Relaxed structures from a DFT study of interstitial H in amorphous In-Ga-Zn oxide (In:Ga:Zn = 1:3:2)

They can include metastable forms and reference structures, such as a clean host or a free molecule. Learned potentials proposed many of the starting structures, and made any amorphous part.

A periodic cell (Ga36HIn12O96Zn24, charge +1), relaxed in HSE06:
169
Lattice="12.9185 0 0 0 12.9185 0 0 0 12.9185" pbc="T T T"
O 2.448 2.267 0.025
Ga 10.321 4.803 0.235
O 10.767 11.74 0.226
O 2.112 5.185 0.352
Zn 4.804 8.808 0.485
Zn 6.481 1.288 0.68
O 6.687 3.129 0.653
O 4.718 10.915 0.693
O 7.109 12.33 0.693
Zn 7.434 6.256 0.797
Ga 11.05 1.709 0.877
O 1.343 7.94 0.858
O 11.353 3.534 1.18
O 11.491 8.069 1.244
O 0.63 10.802 1.151
In 2.68 11.34 1.173
In 9.004 11.926 1.291
O 9.188 5.517 1.442
O 5.485 5.555 1.424
O 8.574 9.785 1.42
O 12.516 0.75 1.495
Ga 12.122 11.876 1.451
Zn 1.426 1.581 1.623
O 9.602 1.057 1.781
Ga 5.734 11.989 1.931
Ga 5.638 3.866 2.014
Ga 0.075 7.406 2.064
O 2.533 0.148 2.308
Zn 10.253 9.119 2.268
In 2.336 4.788 2.379
O 7.298 7.305 2.381
O 4.806 8.401 2.367
O 5.92 0.839 2.584
Ga 12.362 4.06 2.642
O 1.025 3.184 2.651
O 3.966 3.367 2.717
O 0.226 5.705 2.669
Ga 5.327 6.718 2.842
Zn 6.937 9.114 2.788
O 11.465 10.707 2.852
O 2.641 10.228 2.951
Zn 8.946 6.491 3.138
Zn 2.908 8.257 3.252
O 6.009 10.787 3.252
O 3.312 6.283 3.405
Zn 0.677 10.288 3.423
O 8.822 11.831 3.429
O 6.683 3.665 3.533
H 10.175 3.894 3.457
O 0.67 8.342 3.535
Zn 9.559 0.993 3.699
O 9.933 8.045 3.828
Ga 6.591 1.844 3.985
O 11 3.93 3.962
Ga 2.385 12.74 4.115
Zn 4.226 10.38 4.207
Ga 10.428 11.364 4.226
Ga 3.667 2.661 4.416
O 5.933 6.347 4.531
O 11.087 0.096 4.565
Zn 7.367 11.206 4.611
O 0.788 11.906 4.593
O 2.283 1.505 4.835
O 8.18 1.613 4.8
O 8.783 5.352 4.769
O 3.903 12.109 4.848
O 7.39 9.167 4.898
Ga 6.983 4.897 4.991
O 3.927 8.684 5.042
Zn 0.051 7.441 5.091
O 5.227 1.944 5.231
Ga 9.145 8.725 5.316
Zn 3.24 5.756 5.379
O 2.982 3.892 5.573
Ga 10.411 4.954 5.554
Ga 12.568 12.916 5.637
O 9.898 10.42 5.679
O 11.717 6.179 5.928
In 5.779 8.062 5.907
O 6.738 12.218 6.083
Zn 4.753 0.121 6.233
O 1.555 6.679 6.15
O 12.602 8.961 6.329
O 12.682 1.588 6.457
O 6.259 4.289 6.528
Zn 7.977 0.798 6.556
In 1.784 2.444 6.703
O 4.226 6.692 6.797
In 2.787 8.209 6.836
O 9.466 7.869 6.882
O 2.32 10.243 7.009
O 9.751 0.328 7.14
O 10.37 3.93 7.06
Ga 5.426 2.77 7.157
Zn 0.349 5.573 7.242
O 6.928 6.933 7.218
O 3.84 1.643 7.337
Ga 0.547 10.215 7.338
O 12.442 11.802 7.29
O 5.492 9.645 7.392
In 10.83 2.003 7.608
In 11.414 7.898 7.646
Ga 6.413 11.214 7.617
In 10.117 11.283 7.624
O 0.772 3.849 7.829
O 6.804 1.689 7.856
In 5.481 5.766 8.128
O 4.872 12.228 8.127
Ga 8.28 7.508 8.248
O 8.081 11.067 8.356
O 4.863 3.859 8.644
O 10.684 9.563 8.645
In 3.856 10.403 8.638
O 1.584 1.413 8.703
Zn 10.555 5.054 8.69
O 12.18 6.348 8.735
Zn 0.146 0.08 8.803
Ga 3.351 0.648 8.844
O 3.054 8.467 8.949
O 0.338 9.442 9.076
O 9.103 6.147 9.193
O 11.957 1.606 9.34
O 9.29 2.203 9.381
Ga 0.384 2.953 9.399
O 2.597 11.93 9.432
Ga 7.565 1.627 9.531
O 7.751 8.403 9.773
O 5.458 6.833 9.944
O 11.552 4.011 9.998
Ga 11.72 10.165 10.05
O 10.293 11.66 10.017
Ga 1.627 8.492 10.062
Ga 8.473 11.482 10.106
Ga 4.878 3.146 10.296
O 7.348 0.015 10.413
O 3.885 1.583 10.366
Ga 6.017 8.542 10.409
O 5.249 10.241 10.359
O 12.796 11.785 10.483
Zn 12.741 5.569 10.637
Ga 10.455 2.71 10.694
O 6.685 2.838 10.682
O 1.132 3.933 10.762
Zn 8.29 6.702 10.822
Ga 1.655 11.473 10.922
O 1.22 6.967 10.992
O 1.863 9.743 11.448
Zn 11.214 12.647 11.409
O 4.159 4.257 11.532
O 11.812 9.099 11.565
Zn 5.045 6.03 11.695
O 7.945 10.71 11.661
In 5.987 11.695 11.734
O 7.085 5.581 11.928
O 10.99 1.518 11.981
O 9.338 3.729 11.963
Ga 7.493 3.796 12.04
Ga 2.406 3.857 12.033
Ga 3.414 0.992 12.087
O 11.432 5.938 12.191
O 9.172 7.754 12.254
O 6.426 8.477 12.322
O 2.336 12.442 12.297
O 3.906 7.436 12.38
Ga 10.982 7.695 12.415
O 5.072 0.481 12.542
Ga 2.21 6.895 12.559
Ga 8.1 9.18 12.632
Zn 0.423 9.373 12.772

A periodic cell (Ga36HIn12O96Zn24, charge -1), relaxed in r2SCAN:
169
Lattice="12.9185 0 0 0 12.9185 0 0 0 12.9185" pbc="T T T"
O 2.411 2.269 0.047
Ga 10.356 4.8 0.21
O 10.729 11.683 0.201
O 2.162 5.189 0.338
Zn 4.8 8.828 0.491
Zn 6.505 1.287 0.694
O 6.689 3.132 0.657
O 4.705 10.927 0.672
O 7.1 12.318 0.673
Zn 7.436 6.322 0.809
Ga 11.033 1.74 0.891
O 1.372 7.954 0.902
O 11.387 3.547 1.109
O 0.6 10.792 1.129
O 11.506 8.101 1.216
In 2.651 11.324 1.166
O 9.183 5.603 1.322
In 8.999 11.957 1.341
O 12.51 0.725 1.417
O 5.44 5.563 1.371
O 8.588 9.758 1.377
Ga 12.088 11.863 1.422
Zn 1.37 1.603 1.685
O 9.61 1.038 1.815
Ga 5.739 11.974 1.934
Ga 5.614 3.889 2.013
Ga 0.051 7.345 2.051
O 2.519 0.155 2.292
O 4.619 8.389 2.332
Zn 10.262 9.122 2.272
In 2.213 4.742 2.391
O 7.206 7.296 2.409
O 0.233 5.628 2.506
O 5.944 0.824 2.59
O 0.908 3.151 2.737
O 3.949 3.343 2.696
Ga 12.144 4.001 2.812
Ga 5.319 6.767 2.789
Zn 7.132 9.125 2.779
O 11.445 10.737 2.866
O 2.564 10.237 2.963
Zn 9.33 6.19 3.158
Zn 2.791 8.206 3.199
O 5.995 10.706 3.202
O 3.219 6.251 3.385
Zn 0.598 10.278 3.429
O 8.722 11.622 3.4
O 6.688 3.688 3.527
O 0.593 8.323 3.535
H 11.301 2.508 3.574
Zn 9.989 1.534 3.732
O 10.873 4.91 3.775
O 9.914 8.015 3.79
Ga 6.698 1.847 3.954
Zn 4.213 10.3 4.122
Ga 2.406 12.696 4.098
Ga 10.329 11.408 4.216
Ga 3.72 2.635 4.398
O 5.748 6.314 4.527
Zn 7.289 11.177 4.618
O 0.794 11.894 4.6
O 11.032 0.073 4.666
O 8.309 1.563 4.71
O 2.343 1.465 4.834
O 3.95 12.054 4.792
O 7.36 9.141 4.899
Ga 6.923 4.961 4.994
O 8.646 5.564 4.962
O 3.858 8.655 5.021
Zn 12.902 7.423 5.091
O 5.298 1.912 5.205
Zn 3.284 5.745 5.319
Ga 9.121 8.68 5.283
Ga 10.371 5.061 5.523
O 3.061 3.865 5.59
Ga 12.568 12.897 5.638
O 9.905 10.38 5.666
In 5.725 8.049 5.888
O 11.655 6.308 6.107
O 1.521 6.622 6.091
O 6.736 12.231 6.076
Zn 4.755 0.101 6.19
O 12.701 1.583 6.445
O 12.661 8.96 6.365
Zn 8.013 0.809 6.473
O 6.196 4.304 6.523
In 1.799 2.445 6.679
O 4.164 6.687 6.813
In 2.7 8.193 6.796
O 9.423 7.94 6.91
O 10.414 3.96 7.007
O 2.335 10.269 6.993
Ga 5.416 2.754 7.125
O 9.723 0.33 7.206
O 6.87 6.924 7.222
O 3.848 1.607 7.31
Zn 0.342 5.594 7.269
O 12.438 11.811 7.315
O 5.488 9.651 7.367
Ga 0.565 10.241 7.363
In 10.833 2.02 7.578
Ga 6.414 11.218 7.611
In 10.117 11.259 7.59
In 11.397 7.896 7.661
O 6.829 1.694 7.802
O 0.771 3.857 7.812
In 5.422 5.747 8.137
O 4.872 12.227 8.127
Ga 8.237 7.501 8.233
O 8.079 11.038 8.345
O 4.826 3.815 8.641
In 3.848 10.382 8.616
O 1.59 1.418 8.701
Zn 10.59 5.068 8.657
O 10.685 9.565 8.671
Zn 0.146 0.088 8.816
Ga 3.355 0.633 8.836
O 12.223 6.372 8.805
O 3.025 8.443 8.926
O 0.364 9.499 9.112
O 9.12 6.149 9.162
O 11.954 1.611 9.334
O 9.294 2.252 9.339
Ga 0.383 2.965 9.39
O 2.576 11.919 9.415
Ga 7.579 1.646 9.485
O 7.703 8.367 9.775
O 11.565 4.016 9.983
O 5.408 6.791 9.972
O 10.293 11.682 10.014
Ga 1.63 8.494 10.082
Ga 11.721 10.194 10.06
Ga 8.472 11.507 10.083
Ga 4.888 3.122 10.302
O 7.338 0.037 10.377
O 3.879 1.564 10.368
Ga 5.971 8.504 10.427
O 5.211 10.216 10.358
O 12.79 11.814 10.51
Zn 12.758 5.586 10.642
Ga 10.455 2.716 10.678
O 6.705 2.848 10.664
O 1.155 3.949 10.741
Zn 8.296 6.67 10.803
Ga 1.651 11.468 10.923
O 1.224 6.982 11.029
Zn 11.191 12.649 11.436
O 1.882 9.745 11.475
O 4.184 4.224 11.556
O 11.83 9.105 11.553
O 7.911 10.711 11.614
In 5.962 11.699 11.725
Zn 5.05 6.003 11.77
O 9.337 3.757 11.918
O 7.083 5.597 11.936
O 10.934 1.514 11.979
Ga 7.496 3.809 12.047
Ga 2.411 3.855 12.036
Ga 3.402 1.008 12.113
O 11.447 5.955 12.152
O 9.18 7.777 12.179
O 3.919 7.472 12.335
O 6.419 8.475 12.332
O 2.342 12.442 12.289
Ga 10.98 7.702 12.394
O 5.077 0.517 12.542
Ga 2.234 6.907 12.59
Ga 8.102 9.188 12.588
Zn 0.417 9.344 12.787

A periodic cell (Ga36HIn12O96Zn24, charge -1), relaxed in HSE06:
169
Lattice="12.9185 0 0 0 12.9185 0 0 0 12.9185" pbc="T T T"
O 2.428 2.261 0.03
Ga 10.348 4.8 0.216
O 10.73 11.703 0.214
O 2.18 5.182 0.337
Zn 4.793 8.816 0.486
Zn 6.471 1.282 0.697
O 6.665 3.129 0.662
O 4.69 10.939 0.686
O 7.103 12.311 0.673
Zn 7.443 6.299 0.824
Ga 11.034 1.735 0.892
O 1.353 7.939 0.877
O 11.373 3.544 1.111
O 0.605 10.802 1.106
O 11.499 8.085 1.215
In 2.645 11.339 1.182
O 9.191 5.604 1.344
In 9 11.967 1.338
O 12.511 0.726 1.409
O 5.458 5.564 1.407
O 8.619 9.776 1.352
Ga 12.096 11.866 1.42
Zn 1.373 1.606 1.673
O 9.614 1.03 1.812
Ga 5.747 11.958 1.93
Ga 5.606 3.892 2.032
Ga 0.052 7.339 2.04
O 2.507 0.155 2.305
O 7.164 7.378 2.338
O 4.539 8.366 2.311
Zn 10.282 9.13 2.269
In 2.209 4.748 2.386
O 0.222 5.619 2.466
O 5.947 0.807 2.591
O 0.919 3.157 2.728
O 3.945 3.348 2.714
Ga 12.155 3.992 2.799
Ga 5.353 6.812 2.778
Zn 7.228 9.175 2.796
O 11.46 10.743 2.868
O 2.547 10.243 2.966
Zn 9.408 6.16 3.18
Zn 2.774 8.188 3.224
O 6 10.701 3.203
O 3.168 6.228 3.43
Zn 0.599 10.274 3.441
O 8.734 11.586 3.388
H 11.318 2.486 3.547
O 6.688 3.681 3.532
O 0.583 8.308 3.532
Zn 9.982 1.525 3.73
O 10.913 4.888 3.806
O 9.883 8.026 3.783
Ga 6.687 1.844 3.952
Zn 4.202 10.3 4.105
Ga 2.399 12.698 4.108
Ga 10.337 11.404 4.214
Ga 3.707 2.64 4.413
O 5.799 6.349 4.503
Zn 7.287 11.19 4.62
O 0.789 11.901 4.608
O 11.029 0.065 4.674
O 8.296 1.545 4.7
O 3.936 12.048 4.8
O 2.344 1.462 4.853
O 7.372 9.154 4.911
Ga 6.929 4.966 4.986
O 8.667 5.526 4.958
O 3.87 8.661 5.034
Zn 12.916 7.431 5.118
O 5.292 1.916 5.201
Zn 3.229 5.734 5.347
Ga 9.129 8.69 5.295
Ga 10.385 5.039 5.545
O 3.038 3.852 5.611
Ga 12.563 12.896 5.646
O 9.911 10.386 5.668
In 5.732 8.053 5.879
O 11.652 6.303 6.118
O 6.74 12.233 6.084
Zn 4.755 0.106 6.183
O 1.516 6.653 6.15
O 12.627 8.97 6.365
Zn 8.021 0.814 6.478
O 12.698 1.578 6.453
O 6.186 4.31 6.504
In 1.793 2.439 6.69
O 4.173 6.681 6.802
In 2.737 8.197 6.813
O 9.423 7.941 6.917
O 10.421 3.939 7.022
O 2.323 10.249 7.008
Ga 5.427 2.76 7.125
O 9.734 0.332 7.215
O 6.865 6.932 7.212
O 3.864 1.614 7.315
Zn 0.325 5.593 7.295
O 12.447 11.807 7.315
O 5.487 9.654 7.366
Ga 0.554 10.227 7.367
In 10.844 2.011 7.597
Ga 6.413 11.217 7.612
In 10.114 11.263 7.587
In 11.389 7.898 7.661
O 6.844 1.712 7.806
O 0.773 3.853 7.821
In 5.427 5.753 8.12
O 4.869 12.223 8.119
Ga 8.231 7.488 8.229
O 8.081 11.052 8.343
O 4.859 3.828 8.639
In 3.849 10.392 8.613
O 1.602 1.417 8.687
Zn 10.566 5.059 8.675
O 10.705 9.582 8.654
Zn 0.157 0.087 8.812
Ga 3.363 0.635 8.829
O 12.184 6.376 8.811
O 3.038 8.458 8.931
O 0.364 9.482 9.11
O 9.078 6.125 9.16
O 11.97 1.611 9.332
O 9.299 2.246 9.357
Ga 0.382 2.966 9.394
O 2.589 11.924 9.421
Ga 7.581 1.65 9.49
O 7.706 8.372 9.759
O 5.429 6.807 9.944
O 11.554 4.008 9.992
O 10.296 11.671 10.024
Ga 1.639 8.492 10.078
Ga 11.727 10.191 10.059
Ga 8.477 11.512 10.08
Ga 4.889 3.123 10.291
O 5.221 10.233 10.345
O 7.346 0.038 10.37
O 3.879 1.57 10.359
Ga 5.978 8.523 10.411
O 12.799 11.808 10.504
Zn 12.745 5.585 10.648
Ga 10.441 2.725 10.698
O 6.699 2.844 10.67
O 1.143 3.939 10.752
Zn 8.276 6.678 10.802
Ga 1.658 11.467 10.922
O 1.232 6.976 11.015
Zn 11.197 12.649 11.435
O 4.172 4.231 11.525
O 1.878 9.744 11.46
O 11.82 9.104 11.553
O 7.905 10.711 11.601
Zn 5.045 6.012 11.724
In 5.973 11.697 11.716
O 9.32 3.755 11.939
O 7.075 5.592 11.942
O 10.93 1.516 11.98
Ga 2.414 3.851 12.031
Ga 3.408 0.996 12.095
Ga 7.478 3.806 12.056
O 11.421 5.958 12.151
O 9.171 7.784 12.175
O 3.911 7.462 12.316
O 6.408 8.506 12.311
O 2.351 12.435 12.288
Ga 10.968 7.707 12.395
O 5.084 0.503 12.507
Ga 2.233 6.897 12.581
Ga 8.094 9.194 12.582
Zn 0.422 9.345 12.775

A periodic cell (Ga36HIn12O96Zn24, charge -1), relaxed in r2SCAN:
169
Lattice="12.9185 0 0 0 12.9185 0 0 0 12.9185" pbc="T T T"
O 5.064 0.399 0.057
O 2.565 2.333 0.055
Ga 10.296 4.899 0.224
O 10.851 11.812 0.323
O 2.067 5.196 0.36
Zn 4.758 8.835 0.438
O 4.739 10.823 0.519
O 12.648 0.986 0.598
Ga 11.008 1.829 0.72
O 6.837 3.072 0.709
O 7.338 12.53 0.656
Zn 7.336 6.261 0.771
O 1.264 7.95 0.862
O 11.353 3.625 1.096
In 2.712 11.316 1.142
O 0.594 10.9 1.172
Zn 7.727 1.481 1.32
O 11.426 8.026 1.274
In 9.088 11.745 1.324
O 5.454 5.458 1.427
O 9.117 5.604 1.39
O 8.539 9.668 1.395
Zn 1.374 1.602 1.488
Ga 12.258 12.225 1.478
Ga 5.746 12.37 1.684
O 9.633 1.312 1.891
Ga 5.657 3.745 2.017
Ga 0.018 7.35 2.077
O 2.457 0.162 2.278
O 4.748 8.4 2.346
In 2.267 4.727 2.39
O 7.199 7.317 2.363
Zn 10.253 9.094 2.371
O 6.239 1.045 2.634
O 0.947 3.127 2.624
O 3.953 3.323 2.733
Ga 12.235 3.979 2.725
O 0.127 5.651 2.725
Zn 6.821 9.189 2.677
H 12.235 0.016 2.85
Ga 5.287 6.694 2.802
O 2.568 10.234 2.924
O 11.386 10.55 3.036
O 5.923 10.998 2.985
Zn 8.859 6.463 3.133
Zn 2.821 8.26 3.252
Zn 0.506 10.312 3.339
O 3.254 6.269 3.376
O 8.764 11.785 3.372
O 0.645 8.324 3.526
O 6.678 3.721 3.586
Zn 10.01 1.736 3.872
O 9.827 7.985 3.866
O 11.019 3.532 4.044
Zn 4.24 10.41 4.028
Ga 6.729 1.94 4.149
Ga 2.334 12.721 4.092
Ga 10.357 11.503 4.221
Ga 3.682 2.628 4.43
Zn 7.215 11.331 4.44
O 5.861 6.355 4.525
O 0.785 11.857 4.676
O 10.979 0.205 4.781
O 8.768 5.351 4.781
O 7.261 9.258 4.785
O 3.899 12.114 4.787
O 2.289 1.485 4.861
O 8.348 1.714 4.9
Ga 6.971 4.96 5.029
Zn 12.891 7.397 5.05
O 3.866 8.75 4.993
O 5.251 1.928 5.284
Zn 3.21 5.742 5.34
Ga 9.028 8.826 5.258
Ga 10.434 4.754 5.384
O 3.034 3.871 5.616
O 9.812 10.488 5.67
Ga 12.562 12.878 5.687
O 11.662 6.095 5.853
In 5.713 8.098 5.85
O 6.724 12.226 6.047
O 1.507 6.633 6.09
Zn 4.704 0.084 6.229
O 12.608 8.902 6.362
Zn 8.001 0.765 6.556
O 12.735 1.518 6.578
O 6.226 4.298 6.551
In 1.804 2.427 6.752
O 4.161 6.713 6.761
In 2.697 8.216 6.785
O 9.365 7.992 6.85
O 10.378 3.879 7.009
O 2.286 10.259 7.011
Ga 5.396 2.752 7.158
Zn 0.278 5.53 7.171
O 6.874 6.928 7.151
O 9.679 0.294 7.335
O 12.397 11.777 7.348
O 3.803 1.602 7.38
O 5.482 9.632 7.379
Ga 0.511 10.201 7.367
In 10.808 1.97 7.634
In 11.312 7.863 7.605
Ga 6.407 11.207 7.587
In 10.084 11.223 7.626
O 6.765 1.656 7.842
O 0.765 3.849 7.851
In 5.416 5.761 8.09
O 4.861 12.21 8.109
Ga 8.213 7.517 8.2
O 8.047 11.02 8.379
O 4.79 3.832 8.64
Zn 10.524 5.031 8.594
In 3.839 10.381 8.631
O 12.148 6.33 8.686
O 10.661 9.526 8.688
Zn 0.139 0.097 8.83
O 1.597 1.442 8.847
Ga 3.358 0.63 8.923
O 2.999 8.452 8.935
O 9.09 6.154 9.113
O 0.323 9.504 9.129
O 9.217 2.321 9.296
O 11.923 1.6 9.406
Ga 0.351 2.956 9.433
O 2.573 11.914 9.434
Ga 7.542 1.625 9.51
O 7.71 8.368 9.753
O 5.383 6.84 9.9
O 11.515 4.032 9.97
Ga 1.602 8.527 10.092
Ga 11.685 10.202 10.083
Ga 8.449 11.471 10.125
O 10.273 11.639 10.095
Ga 4.879 3.129 10.303
O 5.242 10.25 10.336
O 7.302 0.007 10.391
Ga 5.981 8.54 10.384
O 4.064 1.451 10.471
O 12.777 11.836 10.527
Zn 12.697 5.599 10.602
Ga 10.341 2.787 10.656
O 6.685 2.857 10.662
O 1.086 3.959 10.789
Zn 8.277 6.643 10.775
O 1.183 6.977 10.981
Ga 1.638 11.507 10.954
O 4.141 4.274 11.498
O 1.838 9.769 11.499
Zn 11.224 12.708 11.473
O 11.796 9.152 11.608
Zn 5.008 6.051 11.669
O 7.89 10.679 11.674
In 5.984 11.749 11.772
O 10.442 1.479 11.924
O 9.299 3.905 11.887
O 7.01 5.583 11.89
Ga 2.394 3.885 12.029
Ga 7.457 3.801 12.054
Ga 3.528 0.991 12.236
O 11.445 5.986 12.161
O 9.169 7.739 12.154
O 6.393 8.38 12.293
O 2.377 12.475 12.298
O 3.857 7.426 12.381
Ga 10.967 7.73 12.419
Ga 2.147 6.91 12.569
Ga 8.055 9.112 12.598
Zn 0.361 9.462 12.846

A periodic cell (Ga36HIn12O96Zn24, charge -1), relaxed in HSE06:
169
Lattice="12.9185 0 0 0 12.9185 0 0 0 12.9185" pbc="T T T"
O 5.075 0.379 0.03
O 2.579 2.324 0.037
Ga 10.292 4.896 0.228
O 10.843 11.83 0.339
O 2.081 5.189 0.356
Zn 4.755 8.829 0.441
O 4.731 10.831 0.536
O 12.649 0.995 0.635
Ga 11.01 1.834 0.725
O 6.828 3.074 0.711
O 7.348 12.519 0.66
Zn 7.331 6.245 0.782
O 1.247 7.935 0.842
O 11.348 3.63 1.103
O 0.599 10.907 1.16
In 2.708 11.33 1.151
Zn 7.717 1.475 1.316
O 11.422 8.012 1.276
In 9.09 11.745 1.337
O 5.462 5.457 1.45
O 9.118 5.608 1.387
O 8.546 9.676 1.384
Zn 1.39 1.616 1.489
Ga 12.265 12.228 1.475
Ga 5.757 12.35 1.673
O 9.63 1.32 1.883
Ga 5.653 3.745 2.024
Ga 0.019 7.349 2.074
O 2.457 0.162 2.284
O 4.743 8.389 2.348
In 2.271 4.737 2.383
O 7.197 7.322 2.362
Zn 10.254 9.082 2.377
O 6.235 1.027 2.631
O 0.96 3.145 2.621
O 3.952 3.329 2.74
Ga 12.243 3.981 2.724
O 0.13 5.649 2.706
Zn 6.831 9.188 2.692
Ga 5.296 6.697 2.813
O 2.568 10.232 2.914
H 12.21 12.9 2.866
O 5.931 10.995 2.99
Zn 8.851 6.458 3.139
O 11.394 10.522 3.057
Zn 2.83 8.257 3.264
Zn 0.511 10.309 3.342
O 3.249 6.256 3.386
O 8.783 11.767 3.373
O 0.651 8.312 3.522
O 6.671 3.712 3.59
Zn 10.008 1.726 3.869
O 9.802 7.989 3.874
O 11.03 3.526 4.039
Zn 4.231 10.416 4.025
Ga 6.719 1.931 4.14
Ga 2.334 12.732 4.098
Ga 10.373 11.489 4.225
Ga 3.68 2.639 4.437
Zn 7.227 11.33 4.443
O 5.88 6.362 4.528
O 0.789 11.87 4.674
O 10.986 0.191 4.78
O 8.772 5.328 4.777
O 7.262 9.258 4.803
O 3.886 12.112 4.797
O 2.296 1.491 4.868
O 8.336 1.697 4.884
Ga 6.973 4.953 5.027
O 3.876 8.752 5.005
Zn 12.899 7.403 5.064
O 5.249 1.934 5.28
Ga 9.027 8.827 5.274
Ga 10.441 4.739 5.38
Zn 3.188 5.743 5.354
O 3.021 3.87 5.62
O 9.809 10.489 5.677
Ga 12.565 12.879 5.69
O 11.67 6.074 5.835
In 5.714 8.1 5.855
O 1.51 6.657 6.119
O 6.729 12.226 6.051
Zn 4.71 0.092 6.222
O 12.587 8.905 6.368
O 6.225 4.3 6.546
Zn 8.006 0.773 6.557
O 12.74 1.519 6.575
In 1.806 2.428 6.752
O 4.166 6.715 6.762
In 2.716 8.217 6.798
O 9.369 7.99 6.864
O 10.38 3.864 7.005
O 2.275 10.241 7.022
Ga 5.406 2.756 7.162
Zn 0.26 5.53 7.171
O 6.865 6.935 7.154
O 9.695 0.302 7.33
O 12.408 11.777 7.343
O 3.813 1.614 7.381
O 5.479 9.639 7.381
Ga 0.502 10.193 7.371
In 10.821 1.971 7.637
In 11.308 7.884 7.618
Ga 6.405 11.209 7.586
In 10.075 11.235 7.62
O 6.774 1.666 7.847
O 0.774 3.851 7.848
In 5.416 5.767 8.084
O 4.856 12.209 8.103
Ga 8.208 7.502 8.2
O 8.046 11.045 8.379
O 4.814 3.843 8.64
Zn 10.504 5.027 8.59
In 3.839 10.389 8.629
O 12.115 6.337 8.673
O 10.674 9.558 8.675
Zn 0.146 0.1 8.825
O 1.606 1.443 8.829
Ga 3.363 0.633 8.914
O 3.002 8.469 8.937
O 9.057 6.133 9.113
O 0.316 9.49 9.127
O 9.22 2.31 9.31
O 11.938 1.609 9.387
Ga 0.358 2.958 9.423
O 2.582 11.918 9.437
Ga 7.542 1.629 9.518
O 7.708 8.369 9.741
O 5.39 6.852 9.885
O 11.506 4.031 9.963
Ga 1.602 8.527 10.087
Ga 11.688 10.206 10.086
Ga 8.447 11.481 10.127
O 10.268 11.632 10.115
Ga 4.878 3.131 10.295
O 5.24 10.255 10.334
O 7.302 0.012 10.394
Ga 5.986 8.551 10.377
O 4.06 1.459 10.461
O 12.782 11.835 10.523
Zn 12.685 5.596 10.603
Ga 10.335 2.799 10.661
O 6.679 2.857 10.668
O 1.078 3.947 10.792
Zn 8.268 6.654 10.779
O 1.189 6.973 10.968
Ga 1.643 11.508 10.95
O 4.126 4.278 11.473
O 1.83 9.77 11.484
Zn 11.217 12.703 11.478
Zn 4.998 6.057 11.641
O 11.789 9.153 11.609
O 7.868 10.677 11.657
In 5.981 11.739 11.764
O 10.485 1.496 11.921
O 9.29 3.892 11.903
O 7.004 5.58 11.893
Ga 2.392 3.878 12.022
Ga 7.448 3.802 12.056
O 9.166 7.757 12.147
Ga 3.539 0.981 12.222
O 11.421 5.99 12.154
O 6.389 8.395 12.285
O 2.391 12.466 12.294
O 3.849 7.421 12.38
Ga 10.96 7.734 12.423
Ga 2.143 6.902 12.56
Ga 8.05 9.121 12.595
Zn 0.368 9.461 12.839
